Relaxed structures from a DFT study of the reaction Al-O + H2O → Al-OH + H-O of one molecule with one Al-O bond in amorphous Al2SiO5

They can include metastable forms, forms that only their symmetry keeps from distorting, and reference structures, such as a clean host or a free molecule. Many lattices were held, and may come from another functional. Learned potentials proposed many of the starting structures, and made any amorphous part.

A cell of the film with the gas or its products, at a minimum along the reaction's path (28 Al, 2 H, 71 O and 14 Si atoms), relaxed in r2SCAN+rVV10:
115
Lattice="11.0831 -0.0884 0.2983 -0.0924 10.9986 0.2826 0.3009 0.2823 11.0026" pbc="T T T"
O 2.854 7.244 0.823
Si 1.662 8.338 0.805
Si 4.157 6.278 0.932
O 0.069 1.457 0.986
O 0.259 7.672 1.165
Al 6.748 7.689 1.291
O 4.644 10.856 1.256
Al 1.597 1.97 1.426
O 8.944 10.573 1.405
Al 9.502 1.241 1.548
O 9.502 4.789 1.734
O 3.815 4.965 1.78
Al 9.873 6.712 1.844
O 5.323 6.967 1.787
O 8.418 7.762 1.848
O 2.001 9.525 1.833
O 7.08 3.273 1.969
O 6.576 9.292 2.171
O 1.755 3.526 2.319
Al 8.336 9.396 2.509
Si 5.465 10.432 2.6
O 4.369 2.562 2.667
Si 3.359 3.792 2.711
O 6.469 0.648 2.817
Al 8.543 3.848 2.909
O 2.038 0.938 2.963
Al 6.04 2.301 3.008
O 9.165 2.099 3.092
Al 2.658 10.25 3.236
O 9.834 6.627 3.61
O 4.319 9.941 3.569
O 7.677 5.083 3.822
Al 0.97 4.228 3.869
O 1.268 5.919 4.037
O 8.818 9.821 4.085
O 3.082 4.156 4.272
Al 0.111 7.135 4.327
O 10.04 4.073 4.394
O 0.092 8.864 4.425
O 0.714 2.53 4.471
Si 1.419 0.926 4.576
O 6.605 2.829 4.618
Al 10.011 2.23 4.681
O 10.834 0.333 4.874
Al 9.08 5.593 4.923
O 5.275 6.132 5.044
O 2.099 10.326 4.967
Al 6.538 4.688 5.146
Si 10.051 9.823 5.084
Al 3.849 5.074 5.515
O 3.998 8.275 5.742
O 6.765 8.321 5.724
Al 7.098 1.656 5.862
O 6.924 10.958 5.938
O 10.199 6.534 6.022
Si 5.36 7.494 6.037
O 1.948 1.263 6.121
O 8.883 1.999 6.079
O 7.845 5.22 6.216
Al 2.59 9.123 6.221
O 5.106 4.07 6.255
Si 7.453 9.578 6.501
O 9.23 9.64 6.58
O 2.71 5.387 6.704
O 1.214 8.165 6.871
O 6.242 2.089 7.332
Si 1.222 1.223 7.55
O 5.415 7.002 7.567
Al 10.643 7.04 7.617
Si 5.532 3.513 7.744
Al 9.358 2.278 7.788
O 11.192 2.349 7.947
O 2.833 9.816 7.857
O 9.541 4.079 7.952
Al 8.106 5.178 7.979
O 0.404 10.749 8.04
Si 2.152 5.647 8.149
O 0.52 5.812 8.058
O 7.319 9.427 8.088
O 6.513 4.578 8.403
O 8.911 6.7 8.434
Al 1.247 9.1 8.467
Al 9.754 10.056 8.478
O 9.267 0.67 8.649
H 7.17 2.033 8.603
O 4.261 3.251 8.691
O 2.212 1.531 8.763
Al 11.118 4.026 8.795
O 10.608 8.384 8.838
O 7.931 2.582 8.941
O 1.944 4.134 8.919
O 2.86 6.839 8.912
Al 4.604 7.089 9.092
Al 3.562 10.003 9.429
O 4.455 0.481 9.505
Si 2.911 2.837 9.453
O 4.878 8.83 9.569
Al 6.589 9.292 9.633
H 8.377 2.247 9.776
Al 9.039 7.776 9.88
O 9.067 9.572 10.093
O 2.022 9.288 10.204
O 10.696 4.074 10.464
O 4.954 6.132 10.472
O 7.286 7.941 10.537
O 6.817 10.896 10.467
Si 5.551 0.822 10.609
O 8.118 4.713 10.639
Al 8.629 11.185 10.703
O 5.984 2.34 10.777
O 2.912 2.614 11.03
O 9.874 6.665 10.972
Si 9.62 5.048 11.094
O 8.692 1.955 11.164
Al 7.365 3.26 11.242

A cell of the film with the gas or its products, at a minimum along the reaction's path (28 Al, 2 H, 71 O and 14 Si atoms), relaxed in r2SCAN+rVV10:
115
Lattice="11.0831 -0.0884 0.2983 -0.0924 10.9986 0.2826 0.3009 0.2823 11.0026" pbc="T T T"
O 2.977 7.37 0.799
Si 1.689 8.351 0.814
Si 4.185 6.284 0.902
O 0.139 1.349 1.061
O 0.327 7.584 1.131
Al 6.781 7.648 1.296
O 4.622 10.752 1.281
Al 1.639 1.95 1.457
O 8.972 10.502 1.46
Al 9.572 1.153 1.626
O 9.53 4.767 1.728
O 3.675 5.018 1.725
Al 9.91 6.679 1.826
O 5.398 6.845 1.785
O 7.161 3.188 1.906
O 8.445 7.72 1.858
O 1.94 9.525 1.883
O 6.58 9.23 2.221
O 1.737 3.511 2.341
Al 8.346 9.34 2.549
O 4.387 2.621 2.593
Si 5.448 10.358 2.637
Si 3.348 3.82 2.678
O 6.405 0.608 2.85
Al 6.048 2.291 2.925
Al 8.558 3.794 2.869
O 2.095 0.942 3.017
O 9.214 2.069 3.146
Al 2.648 10.229 3.272
O 9.887 6.617 3.594
O 4.299 9.838 3.591
O 7.712 5.055 3.776
Al 0.966 4.221 3.887
O 1.301 5.908 4.09
O 8.836 9.77 4.124
O 3.12 4.162 4.249
Al 0.14 7.13 4.337
O 10.078 4.078 4.427
O 0.129 8.859 4.436
O 0.733 2.528 4.512
Si 1.438 0.931 4.614
O 6.6 2.83 4.564
Al 10.025 2.24 4.744
O 10.853 0.325 4.905
Al 9.101 5.595 4.88
O 5.289 6.155 5.016
O 2.119 10.329 5.013
Al 6.543 4.684 5.074
Si 10.084 9.811 5.105
Al 3.841 5.123 5.474
Al 7.106 1.646 5.806
O 6.792 8.306 5.759
O 4.027 8.264 5.853
O 6.973 10.943 5.913
O 10.194 6.545 6.021
O 8.864 2.035 6.127
Si 5.398 7.472 6.069
O 1.934 1.268 6.17
O 5.104 4.109 6.218
O 7.828 5.27 6.159
Al 2.606 9.132 6.262
Si 7.491 9.575 6.508
O 9.263 9.624 6.602
O 2.728 5.398 6.694
O 1.21 8.189 6.894
O 6.176 2.038 7.238
Si 1.184 1.249 7.586
Si 5.475 3.439 7.646
O 5.481 6.905 7.583
Al 10.665 7.083 7.606
Al 9.264 2.278 7.895
Al 8.121 5.279 7.891
O 2.817 9.851 7.883
O 11.136 2.363 7.978
O 9.444 4.076 8.03
O 0.508 5.803 8.016
Si 2.146 5.656 8.132
O 7.354 9.447 8.101
O 0.374 10.774 8.088
O 6.602 4.417 8.342
O 8.904 6.761 8.41
Al 1.236 9.138 8.499
Al 9.726 10.069 8.497
O 9.196 0.668 8.648
O 4.274 3.249 8.685
O 2.191 1.558 8.787
H 7.137 1.847 8.768
H 7.262 3.448 8.846
Al 11.089 4.033 8.793
O 1.958 4.152 8.905
O 2.853 6.858 8.887
O 10.615 8.392 8.866
O 7.785 2.516 9.079
Al 4.598 7.109 9.071
Al 3.572 10.021 9.442
O 4.459 0.495 9.548
Si 2.908 2.858 9.464
O 4.9 8.848 9.514
Al 6.614 9.308 9.644
Al 9.057 7.798 9.896
O 9.081 9.594 10.124
O 2.029 9.32 10.222
O 4.96 6.137 10.434
Al 8.75 0.233 10.458
O 10.75 4.094 10.473
O 7.298 7.946 10.54
O 6.827 10.889 10.508
O 8.142 4.644 10.616
Si 5.55 0.787 10.677
O 6.004 2.285 10.918
O 2.921 2.643 11.041
O 9.861 6.645 10.962
Si 9.626 5.023 11.088
O 8.862 1.892 11.236
Al 7.543 3.073 11.153

A cell of the film after the reaction (28 Al, 2 H, 71 O and 14 Si atoms), relaxed in r2SCAN+rVV10:
115
Lattice="11.0831 -0.0884 0.2983 -0.0924 10.9986 0.2826 0.3009 0.2823 11.0026" pbc="T T T"
O 3.045 7.476 0.83
Si 1.702 8.382 0.822
Si 4.18 6.305 0.911
O 0.142 1.238 1.137
O 0.364 7.578 1.163
O 4.578 10.702 1.225
Al 6.781 7.64 1.282
O 8.671 10.71 1.322
Al 1.633 1.922 1.487
Al 9.572 1.146 1.692
O 9.503 4.816 1.704
O 3.55 5.089 1.726
O 7.165 3.163 1.782
O 5.455 6.746 1.781
Al 9.912 6.74 1.839
O 8.469 7.82 1.795
O 1.894 9.584 1.872
O 6.513 9.203 2.21
O 1.695 3.503 2.339
Al 8.268 9.45 2.438
O 4.37 2.69 2.53
Si 5.389 10.352 2.597
Si 3.302 3.855 2.66
O 6.353 0.608 2.782
Al 6.026 2.302 2.83
Al 8.501 3.809 2.798
O 2.105 0.959 3.05
O 9.197 2.118 3.144
Al 2.603 10.232 3.289
O 9.819 6.636 3.596
O 4.256 9.85 3.575
O 7.69 5.017 3.783
Al 0.955 4.241 3.903
O 8.905 9.944 3.939
O 1.272 5.935 4.062
O 3.083 4.163 4.244
Al 0.096 7.138 4.324
O 10.101 4.106 4.447
O 0.088 8.868 4.393
O 0.725 2.542 4.53
O 6.549 2.802 4.508
Si 1.425 0.946 4.636
Al 10.013 2.29 4.75
O 10.846 0.345 4.916
Al 9.072 5.573 4.897
O 5.27 6.106 5.02
Si 10.061 9.849 5.029
O 2.08 10.325 5.026
Al 6.526 4.64 5.098
Al 3.843 5.056 5.504
O 6.743 8.308 5.697
Al 7.074 1.653 5.781
O 3.98 8.232 5.774
O 6.928 10.943 5.89
O 10.166 6.541 6.008
Si 5.356 7.458 6.026
O 8.828 2.061 6.088
O 1.927 1.279 6.187
O 5.102 4.051 6.247
O 7.811 5.219 6.19
Al 2.577 9.098 6.241
Si 7.439 9.565 6.471
O 9.206 9.603 6.495
O 2.706 5.356 6.7
O 1.187 8.153 6.878
O 6.277 2.082 7.289
Si 1.148 1.233 7.588
O 5.427 6.947 7.555
Al 10.621 7.042 7.598
Si 5.522 3.466 7.725
Al 9.165 2.281 7.874
O 2.808 9.806 7.864
O 11.088 2.336 7.992
O 9.414 4.052 8.03
Al 8.048 5.216 7.968
O 0.484 5.779 8.016
Si 2.125 5.626 8.134
O 7.333 9.396 8.06
O 0.369 10.741 8.058
O 6.523 4.487 8.43
O 8.887 6.719 8.421
Al 9.725 10.024 8.414
O 9.184 0.616 8.475
Al 1.223 9.107 8.477
H 7.083 2.057 8.74
O 4.251 3.194 8.685
Al 11.062 4.012 8.748
O 2.133 1.532 8.81
O 10.583 8.38 8.824
O 1.922 4.124 8.913
O 2.819 6.835 8.891
Al 4.57 7.096 9.057
O 7.854 2.35 9.275
Al 3.548 10.009 9.425
O 4.411 0.501 9.515
Si 2.888 2.824 9.463
O 4.874 8.838 9.503
Al 6.585 9.285 9.605
Al 9.036 7.822 9.866
O 9.063 9.631 10.068
Al 8.656 0.326 10.238
O 2.006 9.309 10.211
O 4.921 6.144 10.438
O 6.774 10.879 10.438
O 10.682 4.084 10.453
O 7.29 7.95 10.525
Si 5.511 0.771 10.641
O 8.136 4.772 10.573
H 9.883 2.791 10.787
Al 7.474 3.174 10.936
O 9.911 6.714 10.944
O 5.986 2.245 10.97
O 2.873 2.621 11.046
Si 9.61 5.119 11.07
O 9.182 2.18 11.186

A cell of the film with the gas or its products, at a minimum along the reaction's path (28 Al, 2 H, 71 O and 14 Si atoms), relaxed in r2SCAN+rVV10:
115
Lattice="11.0831 -0.0884 0.2983 -0.0924 10.9986 0.2826 0.3009 0.2823 11.0026" pbc="T T T"
O 2.645 7.094 0.765
Si 1.584 8.317 0.792
O 0.128 1.533 0.912
O 4.728 0.073 0.986
Si 4.071 6.337 0.955
O 0.137 7.81 1.232
Al 6.671 7.805 1.216
O 8.921 10.68 1.305
Al 9.543 1.339 1.372
Al 1.667 2 1.393
O 9.432 4.909 1.707
O 5.14 7.294 1.664
Al 9.776 6.784 1.845
O 8.337 7.83 1.783
O 2.094 9.462 1.79
O 7.085 3.315 1.858
O 3.981 5.104 1.981
O 6.568 9.422 2.047
O 1.874 3.562 2.27
Al 8.318 9.494 2.392
Si 5.474 10.532 2.562
O 4.419 2.629 2.711
O 6.508 0.699 2.829
Si 3.416 3.859 2.756
O 2.094 0.887 2.873
O 9.13 2.124 2.927
Al 8.521 3.899 2.863
Al 6.097 2.356 2.955
Al 2.71 10.22 3.192
O 4.372 9.962 3.54
O 9.682 6.701 3.625
O 1.205 5.944 3.713
O 7.589 5.102 3.809
Al 1.037 4.216 3.92
O 8.777 9.778 4.005
O 0.662 2.433 4.146
Al 0.076 7.108 4.194
O 9.888 4.063 4.294
O 3.06 4.168 4.343
Si 1.362 0.886 4.44
Al 9.986 2.228 4.488
O 0.047 8.807 4.47
O 6.642 2.83 4.594
O 10.805 0.268 4.743
Al 9.01 5.586 4.885
O 2.086 10.297 4.913
Si 9.999 9.79 5.011
O 5.26 6.077 5.113
Al 6.554 4.644 5.175
Al 3.924 4.97 5.617
O 6.708 8.3 5.726
Al 7.166 1.646 5.807
O 0.681 4.324 5.796
O 3.959 8.252 5.791
O 8.954 1.942 5.931
O 6.834 10.958 5.921
O 1.783 1.297 6.011
O 10.3 6.379 5.997
Si 5.321 7.463 6.071
H 1.537 4.684 6.166
H 11.148 5.02 6.155
Al 2.536 9.117 6.212
O 5.195 3.976 6.328
O 7.851 5.2 6.257
Si 7.396 9.579 6.455
O 9.156 9.655 6.502
O 2.752 5.368 6.773
O 1.179 8.143 6.903
O 6.706 2.207 7.406
Si 1.125 1.232 7.473
O 5.403 6.96 7.601
Al 10.64 7.046 7.604
Al 9.248 2.24 7.658
Si 5.68 3.412 7.824
O 2.723 9.874 7.835
O 11.075 2.313 7.985
O 0.251 10.789 7.985
Al 8.049 5.195 8.054
O 0.484 5.754 8.059
O 7.327 9.431 8.056
O 9.309 3.918 8.16
Si 2.123 5.598 8.231
O 8.916 6.697 8.4
Al 1.126 9.174 8.445
Al 9.578 10.124 8.397
O 8.979 0.756 8.528
O 4.294 3.077 8.578
O 6.517 4.543 8.559
O 2.165 1.492 8.659
Al 11.025 3.95 8.828
O 10.505 8.434 8.769
O 1.956 4.062 8.9
O 2.838 6.798 8.948
Al 4.577 7.066 9.125
Si 2.935 2.742 9.38
Al 3.48 10.005 9.408
O 4.39 0.472 9.5
O 4.812 8.836 9.518
Al 6.523 9.324 9.579
Al 9.013 7.858 9.837
O 9.026 9.681 10.051
O 1.938 9.277 10.179
Al 8.618 0.331 10.325
O 6.739 10.895 10.438
Si 5.526 0.887 10.546
O 10.754 4.189 10.508
O 8.153 4.782 10.548
O 4.906 6.124 10.524
O 7.252 7.979 10.464
O 6.068 2.385 10.563
O 9.87 6.767 10.933
O 8.752 2.055 10.976
O 2.975 2.556 10.958
Al 7.446 3.28 11.11
Si 9.628 5.151 11.065

A cell of the film with the gas or its products, at a minimum along the reaction's path (28 Al, 2 H, 71 O and 14 Si atoms), relaxed in r2SCAN+rVV10:
115
Lattice="11.0831 -0.0884 0.2983 -0.0924 10.9986 0.2826 0.3009 0.2823 11.0026" pbc="T T T"
Si 1.712 8.274 0.846
Si 4.27 6.289 0.946
O 2.876 7.135 0.851
O 4.756 0.019 0.988
O 0.054 1.611 1.056
O 0.329 7.638 1.333
Al 6.811 7.814 1.298
Al 1.653 1.939 1.428
O 8.864 10.805 1.359
Al 9.462 1.46 1.48
O 9.124 5.109 1.66
O 6.976 3.383 1.806
O 4.147 4.931 1.798
O 5.387 7.076 1.778
O 2.131 9.479 1.821
Al 9.845 6.845 1.928
O 8.457 7.933 1.952
O 6.579 9.398 2.096
O 2.042 3.505 2.199
Al 8.314 9.627 2.477
O 4.484 2.422 2.618
Si 3.604 3.725 2.635
Si 5.488 10.521 2.578
Al 8.384 3.955 2.728
O 6.602 0.649 2.812
O 2.072 0.895 2.951
Al 6.157 2.292 2.955
O 9.025 2.288 3.061
O 10.705 4.06 3.318
Al 2.708 10.225 3.258
H 10.443 5.014 3.415
O 4.386 9.989 3.572
Al 1.312 4.204 3.723
O 9.881 6.455 3.704
O 7.847 4.897 4.093
O 8.845 9.901 4.061
O 3.245 4.133 4.194
O 1.3 5.863 4.289
O 0.088 8.84 4.348
O 0.801 2.551 4.402
Al 0.134 7.117 4.421
Si 1.427 0.918 4.558
Al 10.085 2.663 4.556
O 6.533 2.791 4.62
O 10.933 0.282 4.883
Si 10.092 9.847 5.044
O 2.157 10.284 4.983
O 5.31 6.024 5.113
Al 6.573 4.57 5.336
Al 9.007 5.657 5.265
Al 3.913 4.932 5.589
O 10.046 4.184 5.694
Al 7.159 1.586 5.785
O 4.028 8.209 5.835
O 6.791 8.241 5.769
O 8.927 1.959 5.861
H 10.909 4.511 5.993
O 6.842 10.887 5.95
O 1.956 1.27 6.108
O 10.102 6.776 6.11
Si 5.39 7.403 6.089
Al 2.6 9.085 6.254
O 5.172 3.979 6.406
O 7.72 5.284 6.503
Si 7.474 9.539 6.481
O 9.22 9.68 6.525
O 2.694 5.163 6.715
O 1.213 8.134 6.936
O 6.612 2.113 7.371
Si 1.147 1.252 7.489
Al 9.289 2.289 7.571
O 5.462 6.896 7.616
Al 10.63 7.042 7.723
O 11.13 2.399 7.869
Si 5.623 3.311 7.859
O 2.752 9.855 7.873
O 0.461 5.659 7.969
O 0.264 10.814 7.977
Si 2.111 5.478 8.142
O 7.443 9.404 8.104
O 9.253 3.861 8.326
Al 7.99 5.165 8.328
Al 9.587 10.191 8.403
O 9.018 0.843 8.522
Al 1.143 9.197 8.451
O 4.22 2.997 8.593
O 8.948 6.667 8.574
O 6.48 4.348 8.71
O 2.075 1.441 8.775
O 10.527 8.473 8.803
Al 10.983 3.939 8.928
O 2.854 6.655 8.898
O 1.897 4.012 8.974
Al 4.564 7.038 9.085
Si 2.883 2.696 9.43
Al 3.51 9.967 9.436
O 4.399 0.439 9.518
O 4.853 8.81 9.491
Al 6.55 9.336 9.598
Al 9.066 7.976 9.878
O 9.126 9.798 10.099
O 1.997 9.207 10.22
Al 8.643 0.435 10.337
O 6.771 10.926 10.426
O 8.101 4.921 10.464
O 5.054 6.178 10.477
Si 5.532 0.871 10.558
O 6.025 2.377 10.597
O 10.71 4.335 10.589
O 7.343 8.078 10.551
O 8.724 2.176 11.017
O 2.958 2.46 10.999
Al 7.371 3.378 11.01
Si 9.562 5.327 11.034
O 9.929 6.921 10.992

A cell of the film after the reaction (28 Al, 2 H, 71 O and 14 Si atoms), relaxed in r2SCAN+rVV10:
115
Lattice="11.0831 -0.0884 0.2983 -0.0924 10.9986 0.2826 0.3009 0.2823 11.0026" pbc="T T T"
O 2.787 7.128 0.845
Si 1.662 8.301 0.836
O 4.772 0.052 0.993
Si 4.2 6.327 0.971
O 0.023 1.826 1.185
O 0.255 7.71 1.293
Al 6.772 7.824 1.271
O 8.963 10.754 1.395
Al 9.441 1.425 1.539
Al 1.688 1.97 1.452
O 9.162 5.039 1.613
O 5.289 7.208 1.743
O 6.999 3.381 1.82
O 2.109 9.503 1.806
O 4.122 5.018 1.901
Al 9.834 6.786 1.91
O 8.428 7.873 1.886
O 6.617 9.425 2.082
O 2.019 3.544 2.239
H 10.875 3.488 2.398
Al 8.361 9.546 2.467
O 4.481 2.496 2.635
Si 5.504 10.526 2.578
Si 3.572 3.783 2.697
O 6.58 0.671 2.837
Al 8.415 3.968 2.762
O 2.087 0.906 2.942
Al 6.153 2.32 2.973
O 8.967 2.243 3.109
O 10.674 3.947 3.238
Al 2.713 10.224 3.246
O 4.392 9.967 3.546
O 9.822 6.541 3.673
Al 1.227 4.252 3.794
O 7.749 4.999 3.993
O 8.842 9.85 4.064
O 1.335 5.94 4.174
O 3.206 4.13 4.258
O 0.816 2.551 4.444
Al 0.113 7.115 4.362
O 0.117 8.851 4.37
Si 1.436 0.925 4.557
Al 10.087 2.554 4.566
O 6.581 2.812 4.629
O 10.921 0.303 4.816
Si 10.1 9.841 5.037
O 2.162 10.3 4.971
Al 9.003 5.717 5.106
O 5.297 6.056 5.129
Al 6.571 4.608 5.296
O 10.01 4.194 5.454
Al 3.914 4.96 5.6
Al 7.183 1.603 5.792
O 6.791 8.261 5.785
O 8.964 1.904 5.926
O 4.034 8.248 5.853
O 6.845 10.905 5.97
O 1.938 1.237 6.126
O 10.106 6.755 6.074
Si 5.386 7.43 6.106
Al 2.589 9.098 6.253
O 5.174 3.973 6.374
H 9.889 4.14 6.422
O 7.757 5.302 6.421
Si 7.49 9.555 6.481
O 9.233 9.697 6.522
O 2.712 5.252 6.72
O 1.211 8.143 6.94
O 6.673 2.155 7.389
Si 1.139 1.226 7.507
Al 9.246 2.212 7.646
O 5.466 6.921 7.633
Al 10.631 7.047 7.678
Si 5.635 3.34 7.838
O 11.106 2.36 7.894
O 2.74 9.869 7.873
O 0.465 5.686 7.979
O 0.244 10.801 8.008
O 9.3 3.9 8.15
Si 2.113 5.526 8.143
O 7.484 9.424 8.113
Al 7.986 5.192 8.24
Al 9.568 10.144 8.435
O 8.934 6.667 8.538
Al 1.134 9.189 8.456
O 9.011 0.797 8.604
O 4.24 2.997 8.583
O 6.465 4.427 8.641
O 2.079 1.448 8.781
O 10.511 8.459 8.79
Al 11.025 3.939 8.866
O 1.916 4.026 8.933
O 2.846 6.691 8.922
Al 4.566 7.037 9.107
Si 2.893 2.711 9.414
Al 3.505 9.974 9.431
O 4.407 0.441 9.518
O 4.85 8.815 9.495
Al 6.553 9.32 9.59
Al 9.061 7.929 9.878
O 9.126 9.743 10.145
O 1.979 9.233 10.211
Al 8.656 0.372 10.395
O 8.121 4.834 10.411
O 6.778 10.896 10.447
O 10.702 4.254 10.528
O 4.998 6.166 10.517
O 7.321 8.034 10.524
Si 5.548 0.868 10.551
O 6.051 2.376 10.554
O 9.941 6.852 10.949
O 2.938 2.488 10.991
Si 9.571 5.263 10.99
O 8.716 2.111 11.073
Al 7.391 3.339 11.057
